Relaxed structures from a DFT study of C on Al's site in AlN (P63mc)

They can include metastable forms and reference structures, such as a clean host or a free molecule. Learned potentials proposed many of the starting structures, and made any amorphous part.

A periodic cell (Al149CN150, charge +1), relaxed in DD-r2SCAN (23.6% exact exchange):
300
Lattice="15.468 0 0 -7.734 13.3956 0 0 0 14.8518" pbc="T T T"
Al 9.273 1.725 0.014
Al 12.379 1.725 0.014
Al 0.005 1.79 0.001
Al 3.092 1.784 -0.001
Al 6.179 1.79 0.001
Al 1.544 4.467 -0.001
Al 4.641 4.467 -0.001
Al 10.826 4.452 0.005
Al -3.095 7.145 0.001
Al 3.092 7.137 0.001
Al 9.279 7.145 0.001
Al -4.642 9.824 0.001
Al -1.536 9.831 0.005
Al 1.602 9.849 0.014
Al 4.583 9.849 0.014
Al 7.721 9.831 0.005
Al 0.049 12.539 0.014
C 3.092 12.503 0.024
Al 6.136 12.539 0.014
N 3.092 12.503 1.58
N -0.001 1.787 1.89
N 3.092 1.785 1.89
N 6.185 1.787 1.89
N 9.277 1.778 1.884
N 12.376 1.778 1.884
N -1.551 4.462 1.886
N 1.544 4.466 1.89
N 4.64 4.466 1.89
N 7.736 4.462 1.886
N 10.826 4.462 1.891
N -3.095 7.145 1.89
N 0 7.149 1.886
N 3.092 7.144 1.89
N 6.185 7.149 1.886
N 9.28 7.145 1.89
N -4.642 9.823 1.89
N -1.545 9.826 1.891
N 1.554 9.825 1.884
N 4.631 9.825 1.884
N 7.73 9.826 1.89
N -6.193 12.502 1.886
N -3.09 12.502 1.886
N 0.004 12.509 1.884
N 6.18 12.509 1.884
Al 10.826 0.89 2.408
Al 1.548 11.611 2.408
Al 4.636 11.611 2.408
Al 1.547 0.893 2.476
Al 4.637 0.893 2.476
Al 7.724 0.898 2.481
Al 13.928 0.898 2.481
Al -0.001 3.574 2.476
Al 3.092 3.572 2.475
Al 6.185 3.574 2.476
Al 9.28 3.573 2.473
Al 12.373 3.573 2.473
Al -1.548 6.251 2.472
Al 1.544 6.25 2.476
Al 4.64 6.25 2.476
Al 7.732 6.251 2.472
Al 10.826 6.252 2.476
Al -3.095 8.931 2.476
Al -0.002 8.931 2.473
Al 3.092 8.921 2.481
Al 6.187 8.931 2.473
Al 9.279 8.931 2.476
Al -4.642 11.61 2.472
Al -1.548 11.609 2.473
Al 7.733 11.609 2.473
N 10.826 0.867 4.305
N 1.569 11.623 4.305
N 4.616 11.623 4.305
N 1.544 0.893 4.367
N 4.64 0.893 4.367
N 7.731 0.894 4.361
N 13.921 0.894 4.361
N -0.002 3.572 4.367
N 3.092 3.572 4.367
N 6.187 3.572 4.367
N 9.282 3.567 4.361
N 12.371 3.567 4.361
N 10.826 6.25 4.367
N -1.547 6.251 4.364
N 1.545 6.253 4.367
N 4.639 6.253 4.367
N 7.732 6.251 4.364
N -3.093 8.932 4.367
N 0.002 8.935 4.361
N 3.092 8.929 4.361
N 6.182 8.935 4.361
N 9.278 8.932 4.367
N -4.642 11.611 4.364
N -1.542 11.611 4.361
N 7.727 11.611 4.361
Al 9.283 1.779 4.932
Al 12.369 1.779 4.932
Al 1.55 9.831 4.932
Al 4.635 9.831 4.932
Al 0.007 12.503 4.932
Al 3.092 12.503 4.949
Al 6.178 12.503 4.932
Al 0 1.787 4.954
Al 3.092 1.786 4.952
Al 6.185 1.787 4.954
Al -1.549 4.464 4.951
Al 1.545 4.466 4.952
Al 4.639 4.466 4.952
Al 7.734 4.464 4.951
Al 10.826 4.464 4.951
Al -3.094 7.144 4.951
Al -0.001 7.146 4.951
Al 3.092 7.143 4.954
Al 6.185 7.146 4.951
Al 9.279 7.144 4.951
Al -4.642 9.824 4.951
Al -1.547 9.824 4.951
Al 7.732 9.824 4.951
Al -6.19 12.502 4.951
Al -3.093 12.502 4.951
N -0.005 1.784 6.846
N 3.092 1.785 6.843
N 6.19 1.784 6.846
N 9.285 1.781 6.827
N 12.368 1.781 6.827
N -1.551 4.464 6.843
N 1.545 4.466 6.843
N 4.64 4.466 6.843
N 7.735 4.464 6.843
N 10.826 4.462 6.843
N -3.094 7.144 6.843
N -0.001 7.147 6.843
N 3.092 7.149 6.846
N 6.186 7.147 6.843
N 9.279 7.144 6.843
N -4.642 9.824 6.843
N -1.546 9.825 6.843
N 1.547 9.831 6.827
N 4.637 9.831 6.827
N 7.73 9.825 6.843
N -6.191 12.501 6.843
N -3.092 12.501 6.843
N 0.005 12.501 6.827
N 3.092 12.503 6.833
N 6.179 12.501 6.827
Al 1.545 0.892 7.427
Al 4.64 0.892 7.427
Al 7.738 0.89 7.423
Al 10.826 0.896 7.421
Al 13.914 0.89 7.423
Al -0.002 3.572 7.427
Al 3.092 3.572 7.426
Al 6.187 3.572 7.427
Al 9.28 3.568 7.425
Al 12.372 3.568 7.425
Al -1.548 6.252 7.428
Al 1.545 6.252 7.427
Al 4.64 6.252 7.427
Al 7.733 6.252 7.428
Al 10.826 6.251 7.426
Al -3.094 8.931 7.426
Al 0.002 8.934 7.425
Al 3.092 8.937 7.423
Al 6.182 8.934 7.425
Al 9.279 8.931 7.426
Al -4.642 11.61 7.428
Al -1.544 11.611 7.425
Al 1.543 11.608 7.421
Al 4.641 11.608 7.421
Al 7.728 11.611 7.425
N 1.544 0.892 9.32
N 4.641 0.892 9.32
N 7.74 0.889 9.325
N 10.826 0.895 9.309
N 13.912 0.889 9.325
N -0.003 3.572 9.32
N 3.092 3.572 9.318
N 6.188 3.572 9.32
N 9.28 3.564 9.323
N 12.372 3.564 9.323
N 10.826 6.249 9.319
N -1.547 6.251 9.322
N 1.545 6.253 9.32
N 4.639 6.253 9.32
N 7.732 6.251 9.322
N -3.093 8.932 9.319
N 0.006 8.936 9.323
N 3.092 8.939 9.325
N 6.179 8.936 9.323
N 9.278 8.932 9.319
N -4.642 11.611 9.322
N -1.54 11.614 9.323
N 1.544 11.609 9.31
N 4.64 11.609 9.309
N 7.725 11.614 9.323
Al -0.003 1.785 9.898
Al 3.092 1.786 9.9
Al 6.187 1.785 9.898
Al 9.286 1.781 9.911
Al 12.366 1.781 9.911
Al -1.55 4.464 9.904
Al 1.545 4.465 9.9
Al 4.639 4.465 9.9
Al 7.734 4.464 9.904
Al 10.826 4.464 9.902
Al -3.095 7.145 9.902
Al -0.001 7.147 9.904
Al 3.092 7.146 9.898
Al 6.185 7.147 9.904
Al 9.28 7.145 9.902
Al -4.642 9.823 9.902
Al -1.547 9.825 9.902
Al 1.547 9.832 9.911
Al 4.638 9.832 9.911
Al 7.731 9.825 9.902
Al -6.191 12.502 9.904
Al -3.093 12.502 9.904
Al 0.007 12.5 9.911
Al 3.092 12.503 9.867
Al 6.178 12.5 9.911
N 3.092 12.503 11.742
N -0.006 1.783 11.792
N 3.092 1.785 11.793
N 6.191 1.783 11.792
N 9.3 1.765 11.822
N 12.352 1.765 11.822
N -1.556 4.459 11.8
N 1.544 4.466 11.793
N 4.641 4.466 11.793
N 7.74 4.459 11.8
N 10.826 4.461 11.795
N -3.095 7.145 11.795
N 9.28 7.145 11.795
N 0 7.154 11.8
N 3.092 7.15 11.792
N 6.184 7.154 11.8
N -4.642 9.823 11.795
N -1.544 9.826 11.796
N 7.729 9.826 11.795
N 1.553 9.852 11.822
N 4.631 9.852 11.822
N -6.197 12.499 11.8
N -3.086 12.499 11.8
N 0.027 12.495 11.822
N 6.158 12.495 11.822
Al 10.826 0.833 12.389
Al 1.545 0.893 12.375
Al 4.64 0.893 12.375
Al 7.731 0.894 12.378
Al 13.922 0.894 12.378
Al -0.002 3.572 12.375
Al 3.092 3.572 12.376
Al 6.186 3.572 12.375
Al 9.287 3.562 12.379
Al 12.365 3.562 12.379
Al 10.826 6.25 12.375
Al -1.549 6.252 12.376
Al 1.546 6.252 12.375
Al 4.639 6.252 12.375
Al 7.733 6.252 12.376
Al -3.093 8.932 12.376
Al 0.004 8.943 12.379
Al 3.092 8.928 12.378
Al 6.181 8.943 12.379
Al 9.278 8.932 12.375
Al -4.642 11.609 12.376
Al -1.535 11.608 12.379
Al 1.598 11.64 12.389
Al 4.587 11.64 12.389
Al 7.72 11.608 12.379
N 1.543 0.891 14.266
N 4.642 0.891 14.266
N 7.729 0.896 14.265
N 13.924 0.896 14.265
N 9.302 3.517 14.273
N 12.351 3.517 14.273
N -0.004 3.571 14.266
N 3.092 3.572 14.267
N 6.189 3.571 14.266
N 10.826 6.241 14.269
N -1.547 6.251 14.269
N 1.545 6.255 14.266
N 4.639 6.255 14.266
N 7.731 6.251 14.269
N -3.085 8.936 14.269
N 3.092 8.926 14.265
N 9.27 8.936 14.269
N 0.036 8.978 14.273
N 6.149 8.978 14.273
N -4.642 11.612 14.269
N -1.489 11.618 14.273
N 7.673 11.618 14.273
N 10.826 0.587 14.361
N 1.811 11.763 14.361
N 4.374 11.763 14.361
Al -1.556 4.452 14.849
Al 7.74 4.452 14.849
Al 0.006 7.158 14.849
Al 6.178 7.158 14.849
Al -6.204 12.503 14.849
Al -3.08 12.503 14.849

A periodic cell (Al149CN150, net moment 1 μB), relaxed in DD-r2SCAN (23.6% exact exchange):
300
Lattice="15.468 0 0 -7.734 13.3956 0 0 0 14.8518" pbc="T T T"
Al -0.015 1.766 -0.001
Al 9.273 1.783 0.003
Al 12.364 1.776 -0.001
Al 4.556 4.528 0.023
Al 7.715 4.478 0.009
Al 10.813 4.463 -0.001
Al -3.12 7.143 -0.001
Al 9.27 7.149 0.003
Al 6.201 7.201 0.035
Al 1.558 9.721 0.023
Al -4.632 9.828 0.001
Al 4.696 9.809 0.035
Al 7.763 9.841 0.009
Al -6.18 12.509 0.001
Al -3.087 12.507 0
Al 3.094 12.481 0.009
Al 6.185 12.492 0.003
C 3.596 7.435 0.213
N 3.221 7.219 1.625
N 0 1.782 1.892
N 3.097 1.79 1.889
N 6.187 1.796 1.889
N 9.279 1.786 1.894
N 12.371 1.783 1.891
N -1.551 4.464 1.88
N 1.552 4.454 1.867
N 4.634 4.487 1.896
N 7.733 4.473 1.898
N 10.823 4.466 1.891
N -3.098 7.148 1.892
N -0.008 7.156 1.867
N 6.223 7.165 1.909
N 9.287 7.15 1.895
N -4.633 9.829 1.893
N -1.543 9.827 1.889
N 1.562 9.809 1.896
N 4.676 9.846 1.909
N 7.753 9.835 1.899
N -6.179 12.508 1.893
N -3.087 12.507 1.892
N 0.008 12.499 1.889
N 3.099 12.499 1.898
N 6.195 12.506 1.895
Al 1.575 6.269 2.295
Al 1.55 0.898 2.474
Al 4.642 0.898 2.475
Al 7.732 0.893 2.473
Al 10.826 0.893 2.478
Al 13.922 0.898 2.477
Al 0.001 3.577 2.457
Al 3.088 3.575 2.466
Al 6.185 3.579 2.473
Al 9.279 3.572 2.478
Al 12.373 3.573 2.469
Al -1.543 6.251 2.457
Al 4.685 6.267 2.452
Al 7.754 6.254 2.489
Al 10.831 6.252 2.477
Al -3.088 8.932 2.474
Al -0.001 8.925 2.466
Al 6.215 8.948 2.498
Al 9.294 8.936 2.483
Al 3.129 8.963 2.452
Al -4.633 11.615 2.477
Al -1.543 11.61 2.475
Al 1.551 11.606 2.473
Al 4.652 11.627 2.489
Al 7.744 11.62 2.483
N 1.59 6.277 4.25
N 4.64 6.268 4.335
N 3.107 8.923 4.335
N 1.551 0.898 4.366
N 4.643 0.897 4.367
N 7.733 0.893 4.366
N 10.826 0.893 4.37
N 13.922 0.896 4.369
N 0.004 3.58 4.351
N 3.1 3.575 4.354
N 6.187 3.579 4.364
N 9.279 3.573 4.37
N 12.373 3.572 4.362
N -1.539 6.253 4.351
N 7.739 6.254 4.376
N 10.83 6.252 4.369
N -3.089 8.933 4.366
N 0.005 8.936 4.354
N 6.199 8.938 4.379
N 9.287 8.933 4.374
N -4.636 11.613 4.369
N -1.543 11.611 4.367
N 1.552 11.608 4.364
N 4.644 11.614 4.376
N 7.738 11.615 4.374
Al 0.004 1.794 4.944
Al 3.096 1.793 4.948
Al -1.545 4.467 4.936
Al 1.555 4.489 4.9
Al 4.64 4.473 4.938
Al -3.085 7.145 4.944
Al 0.024 7.141 4.9
Al 3.098 7.148 4.939
Al -1.541 9.824 4.948
Al 1.553 9.82 4.938
Al 6.188 1.791 4.953
Al 9.279 1.786 4.954
Al 12.374 1.788 4.951
Al 7.734 4.466 4.958
Al 10.828 4.465 4.951
Al 9.287 7.147 4.959
Al 6.192 7.151 4.952
Al -4.633 9.827 4.954
Al 4.648 9.826 4.952
Al 7.744 9.83 4.963
Al -6.182 12.509 4.954
Al -3.089 12.506 4.952
Al 0.004 12.502 4.953
Al 3.094 12.504 4.958
Al 6.191 12.508 4.959
N 0 1.788 6.835
N 3.095 1.792 6.84
N 6.188 1.791 6.846
N 9.278 1.786 6.847
N 12.371 1.785 6.842
N -1.55 4.465 6.827
N 1.548 4.476 6.804
N 4.64 4.474 6.83
N 7.73 4.467 6.85
N 10.824 4.465 6.842
N -3.093 7.145 6.835
N 0.009 7.141 6.804
N 3.093 7.145 6.826
N 6.183 7.146 6.843
N 9.279 7.145 6.849
N -4.638 9.825 6.844
N -1.542 9.823 6.84
N 1.554 9.82 6.83
N 4.639 9.821 6.843
N -6.185 12.505 6.844
N -3.09 12.506 6.844
N 0.004 12.502 6.846
N 3.092 12.5 6.85
N 6.186 12.502 6.849
N 7.734 9.825 6.853
Al 1.547 0.898 7.423
Al 4.64 0.897 7.429
Al 7.732 0.893 7.433
Al 10.826 0.892 7.43
Al 13.921 0.895 7.426
Al 0.002 3.578 7.407
Al 3.091 3.582 7.414
Al 6.18 3.578 7.433
Al 9.278 3.572 7.43
Al 12.374 3.573 7.423
Al -1.542 6.252 7.407
Al 1.544 6.251 7.413
Al 4.637 6.254 7.428
Al 7.73 6.254 7.434
Al 10.829 6.251 7.426
Al -3.09 8.93 7.423
Al 0.007 8.924 7.414
Al 3.093 8.928 7.428
Al 6.185 8.93 7.436
Al 9.284 8.932 7.432
Al -4.638 11.612 7.428
Al -1.544 11.609 7.429
Al 1.547 11.602 7.433
Al 4.639 11.606 7.434
Al 7.736 11.613 7.432
N 1.546 0.895 9.314
N 4.639 0.896 9.321
N 7.728 0.891 9.327
N 10.822 0.887 9.322
N 13.915 0.888 9.317
N -0.006 3.57 9.298
N 3.093 3.579 9.31
N 6.173 3.58 9.33
N 9.272 3.572 9.322
N 12.367 3.569 9.314
N -1.553 6.249 9.298
N 1.535 6.246 9.296
N 4.63 6.255 9.318
N 7.721 6.255 9.329
N 10.82 6.25 9.317
N -3.093 8.93 9.314
N 0.005 8.928 9.31
N 3.09 8.921 9.318
N 6.181 8.928 9.333
N 9.28 8.931 9.322
N -4.639 11.611 9.319
N -1.546 11.609 9.321
N 1.545 11.595 9.33
N 4.636 11.597 9.329
N 7.733 11.61 9.322
Al -0.005 1.787 9.896
Al 3.09 1.792 9.899
Al 6.182 1.791 9.911
Al 9.277 1.785 9.907
Al 12.37 1.783 9.902
Al -1.55 4.464 9.893
Al 1.536 4.463 9.896
Al 4.628 4.479 9.921
Al 7.726 4.467 9.91
Al 10.822 4.464 9.902
Al -3.096 7.141 9.896
Al -0.008 7.138 9.896
Al 3.072 7.133 9.901
Al 6.17 7.142 9.922
Al 9.275 7.145 9.905
Al -4.638 9.824 9.901
Al -1.544 9.819 9.899
Al 1.551 9.807 9.921
Al 4.629 9.811 9.922
Al 7.733 9.824 9.904
Al -6.187 12.505 9.901
Al -3.093 12.504 9.903
Al 0.001 12.497 9.911
Al 3.09 12.496 9.91
Al 6.183 12.498 9.905
N -0.011 1.774 11.784
N 3.092 1.791 11.791
N 6.182 1.799 11.806
N 9.275 1.784 11.798
N 12.365 1.778 11.793
N 1.531 4.445 11.77
N -1.56 4.459 11.784
N 4.622 4.503 11.834
N 7.721 4.469 11.802
N 10.815 4.462 11.793
N -3.11 7.142 11.784
N -0.027 7.142 11.77
N 3.05 7.12 11.78
N 6.151 7.141 11.827
N 9.263 7.145 11.797
N -4.641 9.825 11.792
N -1.545 9.821 11.791
N 1.569 9.79 11.834
N 4.618 9.796 11.827
N 7.733 9.824 11.794
N -6.187 12.503 11.792
N -3.09 12.506 11.795
N 0.008 12.493 11.806
N 3.089 12.491 11.802
N 6.178 12.489 11.797
Al 1.542 0.896 12.373
Al 4.635 0.898 12.379
Al 7.729 0.891 12.383
Al 10.82 0.884 12.38
Al 13.913 0.885 12.376
Al -0.013 3.565 12.377
Al 3.07 3.579 12.38
Al 6.167 3.592 12.392
Al 9.269 3.572 12.38
Al 12.364 3.567 12.375
Al -1.561 6.245 12.377
Al 1.503 6.227 12.43
Al 10.815 6.25 12.376
Al 4.569 6.296 12.419
Al 7.715 6.254 12.384
Al 3.095 8.848 12.419
Al -3.094 8.926 12.373
Al -0.007 8.908 12.38
Al 6.192 8.934 12.388
Al 9.282 8.932 12.377
Al -4.639 11.612 12.377
Al -1.547 11.604 12.379
Al 1.553 11.584 12.392
Al 4.633 11.593 12.384
Al 7.735 11.611 12.377
N 1.366 6.148 14.226
N 1.545 0.892 14.265
N 4.637 0.9 14.269
N 7.725 0.889 14.274
N 10.814 0.873 14.273
N 13.904 0.871 14.267
N -0.041 3.52 14.261
N 3.075 3.576 14.266
N 6.135 3.633 14.285
N 9.256 3.572 14.273
N 12.351 3.559 14.266
N -1.613 6.243 14.261
N 10.799 6.249 14.267
N 7.703 6.263 14.276
N -3.096 8.931 14.265
N -0.007 8.914 14.266
N 9.289 8.934 14.27
N 6.227 8.954 14.275
N 1.572 11.535 14.285
N -4.635 11.614 14.269
N -1.543 11.605 14.269
N 4.635 11.578 14.276
N 7.741 11.617 14.27
N 4.493 6.458 14.392
N 3.198 8.701 14.392
Al 3.087 1.794 14.849
Al 6.172 1.809 14.85
Al -1.56 4.459 14.836
Al 1.501 4.467 14.816
Al -0.022 7.105 14.816
Al -1.544 9.815 14.849
Al 0.011 12.48 14.85

A periodic cell (Al149CN150, charge -1), relaxed in DD-r2SCAN (23.6% exact exchange):
300
Lattice="15.468 0 0 -7.734 13.3956 0 0 0 14.8518" pbc="T T T"
Al -0.019 1.757 -0.001
Al 9.272 1.782 0.003
Al 12.363 1.769 0
Al 4.551 4.543 0.013
Al 7.698 4.499 0.008
Al 10.807 4.464 0
Al -3.128 7.143 -0.001
Al 9.241 7.151 0.004
Al 1.569 9.708 0.013
Al -4.632 9.828 0.002
Al 7.766 9.842 0.002
Al -6.179 12.509 0.002
Al -3.086 12.507 0
Al 3.104 12.455 0.008
Al 6.173 12.465 0.004
Al 6.074 7.256 0.067
Al 4.68 9.67 0.067
C 3.898 7.609 0.288
N 3.239 7.229 1.653
N 0.001 1.783 1.893
N 3.099 1.788 1.89
N 6.188 1.795 1.891
N 9.28 1.786 1.894
N 12.372 1.783 1.893
N -1.55 4.464 1.88
N 1.554 4.454 1.864
N 4.636 4.49 1.897
N 7.735 4.47 1.901
N 10.824 4.465 1.893
N -3.096 7.148 1.893
N -0.006 7.157 1.864
N 6.238 7.16 1.947
N 9.292 7.151 1.899
N -4.631 9.83 1.895
N -1.542 9.827 1.89
N 1.565 9.808 1.897
N 7.754 9.836 1.9
N 4.679 9.86 1.947
N -6.177 12.508 1.895
N -3.086 12.508 1.893
N 0.008 12.499 1.891
N 3.098 12.502 1.901
N 6.198 12.51 1.899
Al 1.606 6.286 2.254
Al 1.551 0.899 2.473
Al 4.643 0.899 2.474
Al 7.733 0.893 2.471
Al 10.826 0.891 2.476
Al 13.924 0.897 2.475
Al 0.006 3.581 2.453
Al 3.092 3.58 2.461
Al 6.183 3.584 2.469
Al 9.278 3.572 2.476
Al 12.375 3.573 2.467
Al -1.536 6.252 2.453
Al 4.683 6.278 2.462
Al 7.757 6.253 2.489
Al 10.833 6.253 2.475
Al -3.086 8.931 2.473
Al 0.006 8.926 2.461
Al 6.212 8.945 2.507
Al 9.293 8.935 2.48
Al 3.137 8.954 2.462
Al -4.632 11.615 2.477
Al -1.541 11.61 2.474
Al 1.554 11.601 2.469
Al 4.653 11.629 2.489
Al 7.743 11.618 2.48
N 1.593 6.278 4.242
N 0.006 3.581 4.349
N -1.536 6.253 4.349
N 1.552 0.898 4.366
N 4.644 0.897 4.367
N 7.734 0.894 4.367
N 10.827 0.895 4.37
N 13.924 0.9 4.369
N 3.102 3.574 4.352
N 6.19 3.577 4.364
N 9.282 3.571 4.37
N 12.375 3.573 4.362
N 7.748 6.25 4.382
N 4.645 6.264 4.35
N 10.834 6.251 4.369
N -3.087 8.933 4.366
N 0.006 8.937 4.352
N 3.106 8.929 4.35
N 6.205 8.941 4.392
N 9.29 8.934 4.374
N -4.634 11.614 4.369
N -1.542 11.612 4.367
N 1.552 11.61 4.364
N 4.646 11.623 4.382
N 7.741 11.617 4.374
Al 0.005 1.797 4.942
Al 3.097 1.794 4.946
Al -1.542 4.468 4.934
Al 1.558 4.495 4.89
Al 4.642 4.473 4.937
Al -3.082 7.144 4.942
Al 0.031 7.14 4.89
Al 3.099 7.148 4.934
Al 6.197 7.149 4.947
Al -1.538 9.823 4.946
Al 1.554 9.822 4.937
Al 4.649 9.831 4.947
Al 6.189 1.792 4.951
Al 9.281 1.787 4.954
Al 12.375 1.789 4.95
Al 7.737 4.465 4.956
Al 10.83 4.465 4.95
Al 9.29 7.146 4.958
Al -4.631 9.826 4.952
Al 7.747 9.832 4.963
Al -6.18 12.51 4.952
Al -3.087 12.507 4.951
Al 0.005 12.502 4.951
Al 3.095 12.506 4.956
Al 6.193 12.511 4.958
N 0.001 1.788 6.834
N 3.096 1.791 6.838
N 6.189 1.79 6.845
N 9.28 1.786 6.847
N 12.372 1.785 6.843
N -1.549 4.464 6.826
N 1.548 4.476 6.799
N 4.642 4.47 6.829
N 7.732 4.465 6.848
N 10.825 4.464 6.843
N -3.092 7.144 6.834
N 0.01 7.141 6.799
N 3.092 7.144 6.823
N 6.187 7.145 6.839
N 9.283 7.145 6.848
N -4.635 9.826 6.843
N -1.542 9.823 6.838
N 1.552 9.823 6.829
N 4.641 9.824 6.839
N -6.183 12.506 6.843
N -3.089 12.506 6.844
N 0.004 12.503 6.845
N 3.092 12.502 6.848
N 6.189 12.504 6.848
N 7.74 9.827 6.853
Al 1.548 0.899 7.422
Al 4.641 0.898 7.428
Al 7.733 0.893 7.433
Al 10.826 0.891 7.433
Al 13.922 0.895 7.427
Al 0.004 3.579 7.405
Al 3.091 3.583 7.411
Al 6.182 3.577 7.432
Al 9.278 3.573 7.433
Al 12.375 3.573 7.424
Al -1.539 6.252 7.405
Al 1.545 6.251 7.408
Al 4.638 6.253 7.42
Al 7.732 6.253 7.43
Al 10.83 6.251 7.427
Al -3.088 8.929 7.422
Al 0.008 8.923 7.411
Al 3.094 8.928 7.42
Al 6.187 8.931 7.428
Al 9.286 8.931 7.43
Al -4.637 11.612 7.427
Al -1.543 11.608 7.428
Al 1.548 11.603 7.432
Al 4.64 11.607 7.43
Al 7.737 11.615 7.43
N 1.546 0.895 9.312
N 4.64 0.896 9.319
N 7.729 0.891 9.327
N 10.822 0.886 9.325
N 13.915 0.887 9.318
N -0.006 3.569 9.297
N 3.092 3.578 9.305
N 6.176 3.578 9.327
N 9.271 3.571 9.325
N 12.367 3.568 9.315
N -1.553 6.248 9.297
N 1.534 6.244 9.289
N 10.819 6.25 9.318
N 4.63 6.252 9.306
N 7.723 6.254 9.322
N -3.093 8.929 9.312
N 0.004 8.927 9.305
N 3.089 8.922 9.306
N 6.184 8.929 9.32
N 9.284 8.929 9.317
N -4.639 11.611 9.317
N -1.545 11.608 9.319
N 1.546 11.598 9.327
N 4.637 11.599 9.322
N 7.734 11.613 9.317
Al -0.005 1.786 9.898
Al 3.09 1.793 9.899
Al 6.183 1.792 9.911
Al 9.277 1.784 9.911
Al 12.37 1.782 9.906
Al -1.55 4.464 9.895
Al 1.537 4.464 9.897
Al 4.628 4.479 9.917
Al 7.725 4.471 9.915
Al 10.821 4.464 9.906
Al -3.097 7.141 9.898
Al -0.006 7.137 9.897
Al 3.073 7.133 9.895
Al 6.169 7.142 9.914
Al 9.27 7.143 9.909
Al -4.638 9.823 9.902
Al -1.543 9.818 9.899
Al 1.552 9.807 9.917
Al 4.629 9.81 9.914
Al 7.735 9.824 9.895
Al -6.187 12.505 9.902
Al -3.092 12.504 9.903
Al 0.003 12.497 9.911
Al 3.094 12.492 9.915
Al 6.181 12.495 9.909
N -0.013 1.772 11.786
N 3.091 1.788 11.788
N 6.183 1.798 11.805
N 9.276 1.783 11.802
N 12.364 1.776 11.796
N 1.53 4.443 11.769
N -1.561 4.457 11.785
N 4.622 4.493 11.819
N 7.718 4.474 11.807
N 10.813 4.462 11.796
N -3.113 7.141 11.786
N -0.028 7.142 11.769
N 3.048 7.118 11.764
N 6.148 7.143 11.804
N 9.257 7.144 11.8
N -4.639 9.825 11.791
N -1.547 9.821 11.788
N 1.562 9.794 11.819
N 4.619 9.791 11.804
N 7.743 9.829 11.776
N -6.186 12.504 11.791
N -3.09 12.505 11.794
N 0.007 12.494 11.805
N 3.093 12.485 11.807
N 6.175 12.482 11.8
Al 1.541 0.895 12.375
Al 4.635 0.898 12.38
Al 7.728 0.89 12.385
Al 10.821 0.877 12.386
Al 13.911 0.877 12.381
Al -0.012 3.564 12.38
Al 3.073 3.579 12.38
Al 6.164 3.593 12.394
Al 9.263 3.575 12.386
Al 12.362 3.566 12.379
Al -1.56 6.246 12.38
Al 1.512 6.232 12.437
Al 4.568 6.291 12.422
Al 7.695 6.266 12.408
Al 10.808 6.251 12.381
Al 3.092 8.848 12.422
Al -3.095 8.925 12.375
Al -0.005 8.909 12.38
Al 6.198 8.937 12.373
Al 9.279 8.933 12.379
Al -4.639 11.611 12.378
Al -1.546 11.603 12.38
Al 1.553 11.58 12.394
Al 4.633 11.569 12.408
Al 7.735 11.608 12.379
N 1.345 6.135 14.226
N 6.271 8.979 14.229
N 1.545 0.89 14.266
N 4.637 0.897 14.269
N 7.724 0.887 14.276
N 10.814 0.864 14.277
N 13.9 0.859 14.271
N -0.046 3.512 14.262
N 3.071 3.565 14.264
N 6.132 3.623 14.285
N 9.249 3.575 14.277
N 12.347 3.556 14.268
N -1.623 6.242 14.262
N 7.666 6.286 14.296
N 10.787 6.251 14.271
N 4.485 6.388 14.335
N 3.133 8.728 14.335
N -3.097 8.931 14.266
N -0.018 8.915 14.264
N 9.299 8.938 14.269
N 1.563 11.537 14.285
N 4.636 11.534 14.296
N -4.633 11.614 14.269
N -1.545 11.605 14.269
N 7.749 11.622 14.269
Al 3.087 1.793 14.849
Al -1.561 4.458 14.835
Al 1.502 4.462 14.813
Al -0.026 7.108 14.813
Al -1.544 9.815 14.849
Al 6.172 1.811 14.85
Al 0.014 12.478 14.85
